Relaxed crystal structures

RbScW2O8 (P-3m1), relaxed in HSE06:
{"group": "P-3m1", "cell": {"a": 5.841, "c": 7.765}, "sites": [["Rb", "1a", 0, 0, 0], ["Sc", "1b", 0, 0, 0.5], ["W", "2d", "1/3", "2/3", 0.2678], ["O", "2d", "1/3", "2/3", 0.0452], ["O", "6i", 0.166, 0.834, 0.3396]]}

RbAlMo2O8 (P-3m1), relaxed in HSE06:
{"group": "P-3m1", "cell": {"a": 5.557, "c": 7.741}, "sites": [["Rb", "1a", 0, 0, 0], ["Al", "1b", 0, 0, 0.5], ["Mo", "2d", "1/3", "2/3", 0.2863], ["O", "2d", "1/3", "2/3", 0.0656], ["O", "6i", 0.1589, 0.8411, 0.3564]]}

RbTa(AsO4)2 (P-3m1), relaxed in HSE06:
{"group": "P-3m1", "cell": {"a": 5.418, "c": 8.705}, "sites": [["Rb", "1a", 0, 0, 0], ["Ta", "1b", 0, 0, 0.5], ["As", "2d", "1/3", "2/3", 0.2909], ["O", "2d", "1/3", "2/3", 0.1047], ["O", "6i", 0.1676, 0.8324, 0.3673]]}

Rb2NaSc(BO3)2 (P-3m1), relaxed in HSE06:
{"group": "P-3m1", "cell": {"a": 5.384, "c": 6.189}, "sites": [["Na", "1a", 0, 0, 0], ["Sc", "1b", 0, 0, 0.5], ["B", "2d", "1/3", "2/3", 0.3014], ["Rb", "2d", "1/3", "2/3", 0.8097], ["O", "6i", 0.1847, 0.8153, 0.2955]]}

Rb2NaY(BO3)2 (P-3m1), relaxed in HSE06:
{"group": "P-3m1", "cell": {"a": 5.524, "c": 6.361}, "sites": [["Na", "1a", 0, 0, 0], ["Y", "1b", 0, 0, 0.5], ["B", "2d", "1/3", "2/3", 0.2865], ["Rb", "2d", "1/3", "2/3", 0.8081], ["O", "6i", 0.1886, 0.8114, 0.2822]]}

Rb2CaMg(BO3)2 (P-3m1), relaxed in HSE06:
{"group": "P-3m1", "cell": {"a": 5.431, "c": 5.995}, "sites": [["Ca", "1a", 0, 0, 0], ["Mg", "1b", 0, 0, 0.5], ["B", "2d", "1/3", "2/3", 0.274], ["Rb", "2d", "1/3", "2/3", 0.7605], ["O", "6i", 0.1852, 0.8148, 0.2719]]}

RbNaBe2(BO3)2 (P-3m1), relaxed in HSE06:
{"group": "P-3m1", "cell": {"a": 4.967, "c": 7.187}, "sites": [["Rb", "1a", 0, 0, 0], ["Na", "1b", 0, 0, 0.5], ["B", "2d", "1/3", "2/3", 0.273], ["Be", "2d", "1/3", "2/3", 0.7243], ["O", "6i", 0.4913, 0.5087, 0.2723]]}

Rb2LiSc(BO3)2 (P-3m1), relaxed in HSE06:
{"group": "P-3m1", "cell": {"a": 5.359, "c": 5.991}, "sites": [["Li", "1a", 0, 0, 0], ["Sc", "1b", 0, 0, 0.5], ["B", "2d", "1/3", "2/3", 0.2929], ["Rb", "2d", "1/3", "2/3", 0.8112], ["O", "6i", 0.1839, 0.8161, 0.2865]]}

RbNa2Sc(BO3)2 (P-3m1), relaxed in BEEF-vdW:
{"group": "P-3m1", "cell": {"a": 5.3, "c": 7.355}, "sites": [["Rb", "1a", 0, 0, 0], ["Sc", "1b", 0, 0, 0.5], ["B", "2d", "1/3", "2/3", 0.3203], ["Na", "2d", "1/3", "2/3", 0.675], ["O", "6i", 0.1828, 0.8172, 0.3233]]}

Rb2KSc(BO3)2 (P-3m1), relaxed in HSE06:
{"group": "P-3m1", "cell": {"a": 5.424, "c": 6.678}, "sites": [["K", "1a", 0, 0, 0], ["Sc", "1b", 0, 0, 0.5], ["B", "2d", "1/3", "2/3", 0.317], ["Rb", "2d", "1/3", "2/3", 0.7826], ["O", "6i", 0.1858, 0.8142, 0.3135]]}
